Relaxed surfaces of TiCd14Te16 (P-42m)

Miller indices refer to the conventional cell with roughly a = 6.6 Å, c = 25.8 Å. A slab's termination, or an adsorbate's site, needn't be the most stable one. Unless it was free, the lattice is the bulk crystal's, which may come from another functional.

A (001) slab (14 Cd, 16 Te and 1 Ti atoms), relaxed in r2SCAN with the first 22 atoms held:
31
Lattice="6.5358 0 0 0 6.5358 0 0 0 40.3743" pbc="T T F"
Te 1.622 1.622 12.291
Te 4.914 4.914 12.291
Cd 3.268 0 13.937
Cd 0 3.268 13.937
Te 4.901 1.635 15.584
Te 1.635 4.901 15.584
Cd 0 0 17.23
Cd 3.268 3.268 17.23
Te 1.635 1.635 18.877
Te 4.901 4.901 18.877
Cd 3.268 0 20.524
Cd 0 3.268 20.524
Te 4.914 1.622 22.17
Te 1.622 4.914 22.17
Cd 3.268 3.268 23.782
Cd 0 0 23.852
Te 1.654 1.654 25.462
Te 4.882 4.882 25.462
Cd 3.268 0 27.111
Cd 0 3.268 27.111
Te 4.917 1.619 28.779
Te 1.619 4.917 28.779
Cd 3.268 0 8.834
Te 5.122 1.868 8.932
Te 1.414 4.668 8.932
Cd 0 0 10.604
Cd 3.268 3.268 10.646
Ti 0 0 30.188
Cd 0 3.268 30.867
Te 1.673 1.283 31.655
Te 4.863 5.253 31.655

A (103) slab (56 Cd, 64 Te and 4 Ti atoms), relaxed in r2SCAN with the first 46 atoms held:
124
Lattice="13.0716 0 0 0 32.3051 0 0 0 25.0886" pbc="T T F"
Cd 0 20.038 10.75
Cd 6.536 20.038 10.75
Te 1.622 1.325 10.835
Te 8.158 1.325 10.835
Te 4.882 17.748 11.031
Te 11.418 17.748 11.031
Cd 3.268 31.351 11.165
Cd 9.804 31.351 11.165
Cd 0 15.465 11.369
Cd 6.536 15.465 11.369
Te 1.654 29.036 11.428
Te 8.19 29.036 11.428
Te 4.914 13.144 11.637
Te 11.45 13.144 11.637
Cd 3.268 26.721 11.742
Cd 9.804 26.721 11.742
Cd 0 10.836 11.946
Cd 6.536 10.836 11.946
Te 1.619 24.413 12.016
Te 8.155 24.413 12.016
Te 4.901 8.536 12.244
Te 11.437 8.536 12.244
Cd 0 6.235 12.544
Cd 6.536 6.235 12.544
Te 4.901 3.934 12.844
Te 11.437 3.934 12.844
Cd 0 1.635 13.143
Cd 6.536 1.635 13.143
Te 1.619 20.363 13.073
Te 8.155 20.363 13.073
Cd 3.268 18.055 13.347
Cd 9.804 18.055 13.347
Te 4.914 31.632 13.451
Te 11.45 31.632 13.451
Te 1.654 15.74 13.66
Te 8.19 15.74 13.66
Cd 0 29.311 13.719
Cd 6.536 29.311 13.719
Cd 3.268 13.425 13.923
Cd 9.804 13.425 13.923
Te 4.882 27.028 14.057
Te 11.418 27.028 14.057
Te 1.622 11.146 14.253
Te 8.158 11.146 14.253
Cd 0 24.738 14.339
Cd 6.536 24.738 14.339
Te 4.864 7.971 7.318
Te 11.149 7.79 7.54
Te 1.407 24.315 7.853
Te 7.944 24.273 7.857
Te 4.685 3.261 8.037
Te 11.187 3.265 8.071
Te 7.957 19.708 8.327
Te 1.412 19.769 8.309
Cd 5.939 5.734 8.375
Cd 0.005 9.341 8.429
Cd 12.553 5.585 8.611
Te 4.624 31.024 8.68
Te 11.161 31.031 8.681
Te 1.289 15.246 8.815
Te 7.909 15.111 8.916
Cd 2.685 22.127 8.987
Cd 9.222 22.075 8.975
Cd 5.982 1.097 9.119
Cd 12.52 1.096 9.129
Cd 9.223 17.492 9.345
Cd 2.706 17.584 9.327
Te 4.794 26.443 9.351
Te 11.325 26.454 9.35
Te 7.912 10.538 9.485
Cd 3.664 8.165 9.716
Cd 6.024 28.917 9.704
Cd 12.572 28.919 9.696
Te 1.906 10.588 9.809
Cd 2.833 13.292 9.835
Cd 9.22 12.899 9.943
Ti 6.494 24.469 9.937
Ti 13.029 24.482 9.936
Cd 9.631 8.381 9.987
Te 8.111 5.946 10.214
Te 1.675 6.022 10.258
Cd 3.294 3.658 10.442
Cd 9.787 3.685 10.509
Te 11.501 22.417 10.531
Te 4.961 22.412 10.553
Te 11.497 22.363 14.535
Cd 3.251 8.786 14.58
Cd 9.83 8.813 14.647
Te 4.965 22.359 14.557
Te 8.211 6.449 14.831
Te 1.575 6.525 14.874
Cd 3.095 4.09 15.101
Cd 2.684 31.877 15.146
Ti 6.493 20.294 15.153
Ti 13.03 20.307 15.151
Te 8.441 1.883 15.28
Cd 9.369 31.484 15.254
Cd 10.199 4.306 15.372
Cd 6.037 15.857 15.393
Cd 12.559 15.859 15.384
Te 1.376 1.933 15.603
Te 4.789 18.322 15.738
Te 11.33 18.333 15.738
Cd 2.687 27.284 15.744
Cd 9.242 27.192 15.762
Cd 5.984 11.375 15.959
Cd 12.518 11.374 15.969
Cd 9.221 22.649 16.101
Cd 2.686 22.701 16.113
Te 1.374 29.665 16.173
Te 7.825 29.53 16.274
Te 4.626 13.745 16.408
Te 11.159 13.752 16.409
Cd 6.017 6.886 16.477
Cd 6.541 3.13 16.659
Cd 12.474 6.737 16.714
Te 7.948 25.007 16.78
Te 1.421 25.068 16.761
Te 4.651 9.206 17.017
Te 11.221 9.21 17.052
Te 1.408 20.503 17.231
Te 7.943 20.461 17.236
Te 4.613 4.681 17.548
Te 11.399 4.5 17.77

A (110) slab (42 Cd, 48 Te and 3 Ti atoms), relaxed in r2SCAN with the first 31 atoms held:
93
Lattice="9.243 0 0 0 25.6743 0 0 0 26.2819" pbc="T T F"
Te 0 1.288 11.978
Te 4.621 1.288 12.021
Cd 2.311 2.957 12
Cd 6.932 2.957 12
Te 0 7.897 11.983
Te 4.621 7.897 12.017
Cd 2.311 9.544 12
Cd 6.932 9.544 12
Te 0 14.484 12.001
Te 4.621 14.484 11.998
Cd 2.311 16.131 12
Cd 6.932 16.131 12
Te 0 21.068 12.028
Te 4.621 21.068 11.971
Cd 2.311 22.718 12
Cd 6.932 22.718 12
Ti 4.621 0 14.31
Te 2.283 4.606 14.31
Te 6.96 4.606 14.31
Cd 4.621 6.215 14.31
Cd 0 6.286 14.31
Te 2.309 11.191 14.31
Te 6.934 11.191 14.31
Cd 0 12.837 14.31
Cd 4.621 12.837 14.31
Te 2.328 17.777 14.31
Te 6.915 17.777 14.31
Cd 0 19.388 14.31
Cd 4.621 19.459 14.31
Te 2.332 24.386 14.31
Te 6.911 24.386 14.31
Te 4.621 1.413 6.541
Te 0 7.761 7.188
Te 4.621 7.769 7.183
Te 0 14.353 7.172
Te 4.621 14.365 7.174
Te 0 20.876 7.154
Te 4.621 20.968 7.192
Te 0 1.341 7.517
Cd 2.616 2.537 7.912
Cd 6.626 2.537 7.912
Cd 2.312 9.079 7.974
Cd 6.931 9.079 7.974
Cd 2.306 15.673 7.963
Cd 6.937 15.673 7.963
Cd 2.269 22.231 7.968
Cd 6.974 22.231 7.968
Cd 0 6.287 9.584
Cd 4.621 6.34 9.608
Cd 0 12.913 9.589
Cd 4.621 12.916 9.587
Cd 0 19.505 9.615
Cd 4.621 19.487 9.577
Te 2.337 4.638 9.727
Te 6.906 4.638 9.727
Te 2.312 11.243 9.726
Te 6.931 11.243 9.726
Te 2.307 17.823 9.727
Te 6.936 17.823 9.727
Te 2.354 24.416 9.697
Te 6.889 24.416 9.697
Ti 0 25.63 9.714
Te 0 1.28 16.279
Te 4.621 1.27 16.583
Cd 2.302 2.934 16.634
Cd 6.941 2.934 16.634
Te 0 7.935 16.613
Te 4.621 7.883 16.619
Te 0 14.537 16.584
Te 4.621 14.534 16.586
Te 0 21.119 16.578
Te 4.621 21.144 16.645
Cd 2.327 9.601 16.712
Cd 6.916 9.601 16.712
Cd 2.312 16.209 16.719
Cd 6.931 16.209 16.719
Cd 2.3 22.807 16.681
Cd 6.943 22.807 16.681
Cd 0 5.712 18.285
Cd 4.621 5.665 18.317
Cd 0 12.372 18.331
Cd 4.621 12.378 18.34
Cd 0 18.973 18.345
Cd 4.621 18.958 18.363
Ti 0 0.249 18.669
Te 2.106 24.549 18.898
Te 7.137 24.549 18.898
Te 2.289 4.351 19.083
Te 6.954 4.351 19.083
Te 2.312 11.058 19.123
Te 6.931 11.058 19.123
Te 2.304 17.648 19.139
Te 6.939 17.648 19.139

A (104) slab (42 Cd, 48 Te and 3 Ti atoms), relaxed in r2SCAN with the first 31 atoms held:
93
Lattice="6.5358 0 0 0 36.642 0 0 0 26.5999" pbc="T T F"
Te 1.619 31.727 11.929
Cd 3.268 34.051 11.985
Te 1.654 36.386 12.003
Cd 3.268 2.073 12.071
Te 1.622 4.376 12.067
Cd 3.268 6.687 12.106
Te 1.635 9.007 12.135
Cd 3.268 11.326 12.166
Te 1.635 13.645 12.196
Cd 3.268 15.965 12.226
Te 1.622 18.276 12.264
Cd 3.268 20.58 12.26
Te 1.654 22.908 12.328
Cd 3.268 25.244 12.346
Te 1.619 27.568 12.402
Te 4.917 29.374 14.24
Cd 0 31.719 14.275
Te 4.882 34.026 14.321
Cd 0 36.334 14.31
Te 4.914 2.028 14.374
Cd 0 4.356 14.395
Te 4.901 6.675 14.426
Cd 0 8.995 14.455
Te 4.901 11.315 14.485
Cd 0 13.634 14.515
Te 4.914 15.962 14.537
Ti 0 27.316 14.455
Cd 0 18.298 14.601
Te 4.882 20.605 14.59
Cd 0 22.912 14.636
Te 4.917 25.258 14.67
Te 1.514 4.442 7.248
Te 1.518 9.061 7.3
Te 1.721 36.308 7.285
Te 1.519 13.689 7.359
Te 1.53 18.314 7.42
Te 1.499 22.933 7.496
Te 1.53 27.563 7.575
Te 1.377 32.153 7.774
Cd 2.768 2.06 7.996
Cd 2.818 6.715 8.076
Cd 2.82 11.347 8.121
Cd 2.824 15.978 8.18
Cd 2.816 20.623 8.247
Cd 2.797 25.246 8.318
Cd 2.703 29.882 8.603
Cd 0.145 36.328 9.529
Cd 0.05 4.315 9.639
Te 4.864 34.087 9.639
Cd 0.079 8.995 9.711
Te 4.95 2.023 9.788
Te 4.965 6.694 9.843
Cd 0.081 13.641 9.771
Cd 0.079 18.287 9.818
Te 4.962 11.34 9.898
Cd 0.066 22.958 9.908
Cd 0.022 27.633 9.927
Ti 6.477 32.038 9.88
Te 4.963 15.977 9.962
Te 4.97 20.611 10.017
Te 4.946 25.255 10.082
Te 4.928 29.894 10.265
Te 1.666 27.043 16.471
Cd 3.307 29.434 16.635
Te 1.666 31.737 16.574
Te 1.668 36.349 16.627
Te 1.685 4.328 16.687
Te 1.685 8.958 16.744
Cd 3.355 34.06 16.73
Cd 3.362 2.005 16.771
Cd 3.359 6.623 16.837
Te 1.676 13.578 16.808
Cd 3.361 11.242 16.898
Cd 3.386 15.824 16.935
Te 1.689 18.162 16.862
Cd 3.102 20.559 16.887
Te 1.625 22.996 17.01
Ti 5.624 22.747 17.604
Cd 5.972 27.196 18.118
Cd 6.041 31.695 18.324
Cd 6.079 36.328 18.409
Cd 6.084 4.298 18.46
Cd 6.086 8.93 18.52
Cd 6.005 18.175 18.524
Cd 6.081 13.568 18.591
Te 4.902 20.692 19.133
Te 5.014 24.711 19.07
Te 4.664 29.39 19.113
Te 4.759 1.988 19.226
Te 4.762 33.999 19.174
Te 4.773 6.618 19.278
Te 4.772 11.256 19.339
Te 4.749 15.899 19.401
